Relaxed point defects in CaHgSn (P63mc)

Each is one defect in a periodic cell, named by the atoms that it adds and removes. Nearby atoms may have rearranged, and its site needn't be the most stable one. Unless it was free, the lattice is the bulk crystal's, which may come from another functional.

One interstitial H atom (Ca4HHg4Sn4), relaxed in r2SCAN with the lattice free:
13
Lattice="2.4478 4.2396 -0.0001 2.4478 -4.2396 0.0001 0.0001 -0.0003 -15.557" pbc="T T T"
H 2.558 -1.441 -13.797
Ca 0.11 -0.028 -13.568
Sn 2.558 1.385 -11.496
Hg 2.558 -1.441 -11.399
Ca 0.11 -0.028 -9.619
Hg 2.558 1.385 -8.187
Sn 2.558 -1.441 -7.488
Ca 0.11 -0.028 -5.806
Hg 2.558 -1.441 -4.375
Sn 2.558 1.385 -3.636
Ca 0.11 -0.028 -1.988
Hg 2.558 1.386 -0.521
Sn 2.558 -1.441 -0.084
